Relaxed structures: Rh(111) on ZrO2(111) (baddeleyite structure)

The metal film is strained to fit the substrate, and the learned potential PET-MAD placed it. DFT then relaxed the substrate's upper half and the film's two nearest planes, with the rest of the film rigid.

The substrate's slab alone (48 O and 24 Zr atoms), relaxed in r2SCAN+rVV10:
72
Lattice="7.3281 0 0 1.0405 13.4869 0 0 0 27.1483" pbc="T T F"
O 3.321 3.567 5.5
O 7.505 10.31 5.5
O 6.253 2.902 5.769
O 1.007 5.459 5.839
O 3.109 9.646 5.769
O 5.191 12.203 5.839
O 4.826 6.27 6.024
O 1.682 13.013 6.024
Zr 2.987 5.273 6.437
Zr 7.171 12.016 6.437
Zr 6.577 4.881 6.503
Zr 3.433 11.625 6.503
Zr 4.346 2.312 6.693
Zr 1.203 9.055 6.693
Zr 0.361 1.599 6.773
Zr 4.545 8.342 6.773
O 5.783 0.697 7.093
O 2.639 7.441 7.093
O 2.43 1.574 7.156
O 6.615 8.318 7.156
O 4.626 4.117 7.619
O 1.482 10.86 7.619
O 0.308 3.471 7.751
O 4.493 10.215 7.751
O 6.794 5.826 8.326
O 3.65 12.57 8.326
O 2.45 5.175 8.499
O 6.635 11.918 8.499
O 0.43 0.945 8.73
O 4.614 7.689 8.73
O 4.364 1.859 8.908
O 1.22 8.602 8.908
Zr 2.452 0.881 9.282
Zr 6.636 7.625 9.282
Zr 5.877 0.402 9.359
Zr 2.733 7.146 9.359
Zr 0.571 4.445 9.516
Zr 4.755 11.188 9.516
Zr 3.999 3.961 9.652
Zr 0.855 10.705 9.652
O 2.143 2.976 9.977
O 6.327 9.719 9.977
O 6.029 3.893 10.163
O 2.886 10.636 10.163
O 0.856 6.41 10.381
O 5.041 13.154 10.381
O 3.842 5.771 10.563
O 8.027 12.514 10.563
O 6.141 1.373 11.14
O 2.998 8.116 11.14
O 1.826 0.728 11.265
O 6.01 7.471 11.265
O 4.034 3.286 11.754
O 0.686 4.139 11.779
O 0.89 10.03 11.754
O 4.871 10.882 11.779
Zr 6.111 3.243 12.12
Zr 2.967 9.987 12.12
Zr 2.118 2.526 12.192
Zr 6.302 9.27 12.192
Zr 7.66 6.31 12.443
Zr 4.063 6.711 12.382
Zr 4.516 13.054 12.443
Zr 8.247 13.454 12.382
O 5.83 5.314 12.862
O 2.686 12.057 12.862
O 2.309 6.122 13.049
O 6.493 12.865 13.049
O 0.211 1.943 13.122
O 4.396 8.687 13.122
O 3.146 1.273 13.381
O 7.33 8.016 13.381

The strained film alone (64 Rh atoms), relaxed in r2SCAN+rVV10:
64
Lattice="7.3281 0 0 1.0405 13.4869 0 0 0 27.1483" pbc="T T F"
Rh 3.247 0.035 15.392
Rh 0.564 0.878 15.392
Rh 5.209 1.721 15.392
Rh 2.526 2.564 15.392
Rh 7.171 3.407 15.392
Rh 4.488 4.25 15.392
Rh 1.805 5.093 15.392
Rh 6.45 5.936 15.392
Rh 3.767 6.779 15.392
Rh 1.084 7.622 15.392
Rh 5.729 8.465 15.392
Rh 3.046 9.308 15.392
Rh 7.691 10.151 15.392
Rh 5.008 10.994 15.392
Rh 2.325 11.836 15.392
Rh 6.97 12.679 15.392
Rh 4.782 0.241 17.553
Rh 2.099 1.084 17.553
Rh 6.744 1.927 17.553
Rh 4.061 2.77 17.553
Rh 1.378 3.613 17.553
Rh 6.023 4.456 17.553
Rh 3.34 5.299 17.553
Rh 0.657 6.142 17.553
Rh 5.302 6.985 17.553
Rh 2.619 7.827 17.553
Rh 7.264 8.67 17.553
Rh 4.581 9.513 17.553
Rh 1.898 10.356 17.553
Rh 6.543 11.199 17.553
Rh 3.86 12.042 17.553
Rh 1.177 12.885 17.553
Rh 6.318 0.453 19.706
Rh 3.635 1.296 19.706
Rh 0.952 2.139 19.706
Rh 5.597 2.982 19.706
Rh 2.914 3.825 19.706
Rh 7.559 4.668 19.706
Rh 4.876 5.511 19.706
Rh 2.193 6.354 19.706
Rh 6.838 7.196 19.706
Rh 4.155 8.039 19.706
Rh 1.472 8.882 19.706
Rh 6.117 9.725 19.706
Rh 3.434 10.568 19.706
Rh 8.08 11.411 19.706
Rh 5.397 12.254 19.706
Rh 2.713 13.097 19.706
Rh 0.538 0.734 21.893
Rh 5.183 1.577 21.893
Rh 2.5 2.42 21.893
Rh 7.146 3.263 21.893
Rh 4.463 4.106 21.893
Rh 1.78 4.949 21.893
Rh 6.425 5.792 21.893
Rh 3.742 6.635 21.893
Rh 1.059 7.477 21.893
Rh 5.704 8.32 21.893
Rh 3.021 9.163 21.893
Rh 7.666 10.006 21.893
Rh 4.983 10.849 21.893
Rh 2.3 11.692 21.893
Rh 6.945 12.535 21.893
Rh 4.262 13.378 21.893
